Relaxed structures from a DFT study of ring-C6 adsorbed on Ir(111)

They can include metastable forms and reference structures, such as a clean host or a free molecule. Learned potentials proposed many of the starting structures, and made any amorphous part.

A slab (C6Ir96), relaxed in rev-vdW-DF2 with the first 64 atoms held:
102
Lattice="10.9144 0 0 -5.4572 9.4522 0 0 0 27.5" pbc="T T F"
Ir 1.364 0.788 6
Ir 4.093 0.788 6
Ir 6.822 0.788 6
Ir 9.55 0.788 6
Ir 0 3.151 6
Ir 2.729 3.151 6
Ir 5.457 3.151 6
Ir 8.186 3.151 6
Ir -1.364 5.514 6
Ir 1.364 5.514 6
Ir 4.093 5.514 6
Ir 6.822 5.514 6
Ir -2.729 7.877 6
Ir 0 7.877 6
Ir 2.729 7.877 6
Ir 5.457 7.877 6
Ir 0 0 8.228
Ir 2.729 0 8.228
Ir 5.457 0 8.228
Ir 8.186 0 8.228
Ir -1.364 2.363 8.228
Ir 1.364 2.363 8.228
Ir 4.093 2.363 8.228
Ir 6.822 2.363 8.228
Ir -2.729 4.726 8.228
Ir 0 4.726 8.228
Ir 2.729 4.726 8.228
Ir 5.457 4.726 8.228
Ir -4.093 7.089 8.228
Ir -1.364 7.089 8.228
Ir 1.364 7.089 8.228
Ir 4.093 7.089 8.228
Ir 0 1.575 10.456
Ir 2.729 1.575 10.456
Ir 5.457 1.575 10.456
Ir 8.186 1.575 10.456
Ir -1.364 3.938 10.456
Ir 1.364 3.938 10.456
Ir 4.093 3.938 10.456
Ir 6.822 3.938 10.456
Ir -2.729 6.301 10.456
Ir 0 6.301 10.456
Ir 2.729 6.301 10.456
Ir 5.457 6.301 10.456
Ir -4.093 8.665 10.456
Ir -1.364 8.665 10.456
Ir 1.364 8.665 10.456
Ir 4.093 8.665 10.456
Ir 1.364 0.788 12.684
Ir 4.093 0.788 12.684
Ir 6.822 0.788 12.684
Ir 9.55 0.788 12.684
Ir 0 3.151 12.684
Ir 2.729 3.151 12.684
Ir 5.457 3.151 12.684
Ir 8.186 3.151 12.684
Ir -1.364 5.514 12.684
Ir 1.364 5.514 12.684
Ir 4.093 5.514 12.684
Ir 6.822 5.514 12.684
Ir -2.729 7.877 12.684
Ir 0 7.877 12.684
Ir 2.729 7.877 12.684
Ir 5.457 7.877 12.684
Ir 2.734 -0.001 14.888
Ir 10.912 0.002 14.885
Ir 1.367 2.35 14.918
Ir -1.356 2.355 14.908
Ir 4.087 2.351 14.909
Ir 6.826 2.361 14.893
Ir -2.728 4.736 14.908
Ir 0.004 4.723 14.9
Ir 2.733 4.723 14.893
Ir 5.465 4.737 14.909
Ir -4.09 7.085 14.888
Ir -1.363 7.088 14.908
Ir 1.369 7.087 14.9
Ir 4.106 7.093 14.918
Ir -0.008 9.446 14.908
Ir 2.739 9.449 14.908
Ir 5.479 1.577 17.074
Ir 8.18 1.579 17.079
Ir -1.361 3.927 17.089
Ir 4.116 3.925 17.079
Ir 6.831 3.918 17.074
Ir 1.377 3.96 17.086
Ir 0.041 6.278 17.091
Ir 2.717 6.28 17.086
Ir -4.078 8.656 17.05
Ir 1.375 8.667 17.089
Ir -0.034 1.66 17.2
Ir 2.777 1.667 17.205
Ir -2.641 6.215 17.201
Ir 5.402 6.214 17.205
Ir -1.246 8.632 17.201
Ir 4.003 8.651 17.2
C 0.648 0.476 18.723
C 2.11 0.477 18.725
C -3.344 7.387 18.723
C 6.099 7.386 18.725
C -2.613 8.654 18.723
C 5.369 8.653 18.723

A slab (C6Ir96), relaxed in rev-vdW-DF2 with the first 64 atoms held:
102
Lattice="10.9144 0 0 -5.4572 9.4522 0 0 0 27.5" pbc="T T F"
Ir 1.364 0.788 6
Ir 4.093 0.788 6
Ir 6.822 0.788 6
Ir 9.55 0.788 6
Ir 0 3.151 6
Ir 2.729 3.151 6
Ir 5.457 3.151 6
Ir 8.186 3.151 6
Ir -1.364 5.514 6
Ir 1.364 5.514 6
Ir 4.093 5.514 6
Ir 6.822 5.514 6
Ir -2.729 7.877 6
Ir 0 7.877 6
Ir 2.729 7.877 6
Ir 5.457 7.877 6
Ir 0 0 8.228
Ir 2.729 0 8.228
Ir 5.457 0 8.228
Ir 8.186 0 8.228
Ir -1.364 2.363 8.228
Ir 1.364 2.363 8.228
Ir 4.093 2.363 8.228
Ir 6.822 2.363 8.228
Ir -2.729 4.726 8.228
Ir 0 4.726 8.228
Ir 2.729 4.726 8.228
Ir 5.457 4.726 8.228
Ir -4.093 7.089 8.228
Ir -1.364 7.089 8.228
Ir 1.364 7.089 8.228
Ir 4.093 7.089 8.228
Ir 0 1.575 10.456
Ir 2.729 1.575 10.456
Ir 5.457 1.575 10.456
Ir 8.186 1.575 10.456
Ir -1.364 3.938 10.456
Ir 1.364 3.938 10.456
Ir 4.093 3.938 10.456
Ir 6.822 3.938 10.456
Ir -2.729 6.301 10.456
Ir 0 6.301 10.456
Ir 2.729 6.301 10.456
Ir 5.457 6.301 10.456
Ir -4.093 8.665 10.456
Ir -1.364 8.665 10.456
Ir 1.364 8.665 10.456
Ir 4.093 8.665 10.456
Ir 1.364 0.788 12.684
Ir 4.093 0.788 12.684
Ir 6.822 0.788 12.684
Ir 9.55 0.788 12.684
Ir 0 3.151 12.684
Ir 2.729 3.151 12.684
Ir 5.457 3.151 12.684
Ir 8.186 3.151 12.684
Ir -1.364 5.514 12.684
Ir 1.364 5.514 12.684
Ir 4.093 5.514 12.684
Ir 6.822 5.514 12.684
Ir -2.729 7.877 12.684
Ir 0 7.877 12.684
Ir 2.729 7.877 12.684
Ir 5.457 7.877 12.684
Ir 2.734 0 14.888
Ir 10.911 0.001 14.884
Ir 1.366 2.35 14.918
Ir -1.357 2.355 14.908
Ir 4.087 2.351 14.909
Ir 6.825 2.361 14.893
Ir -2.728 4.736 14.908
Ir 0.004 4.723 14.9
Ir 2.733 4.723 14.893
Ir 5.464 4.737 14.909
Ir -4.09 7.085 14.888
Ir -1.363 7.088 14.907
Ir 1.369 7.087 14.9
Ir 4.105 7.093 14.918
Ir -0.009 9.446 14.908
Ir 2.738 9.449 14.908
Ir -4.078 8.657 17.049
Ir 5.478 1.577 17.074
Ir 8.179 1.579 17.079
Ir -1.362 3.927 17.089
Ir 4.115 3.925 17.079
Ir 6.83 3.918 17.074
Ir 1.376 3.959 17.085
Ir 0.039 6.278 17.092
Ir 2.716 6.28 17.086
Ir 1.374 8.667 17.09
Ir -0.035 1.66 17.199
Ir 2.776 1.667 17.204
Ir -2.643 6.215 17.2
Ir 5.401 6.214 17.205
Ir -1.247 8.631 17.2
Ir 4.002 8.65 17.199
C 0.648 0.476 18.722
C 2.11 0.479 18.724
C -3.344 7.389 18.721
C 6.099 7.387 18.724
C -2.613 8.656 18.721
C 5.369 8.653 18.722
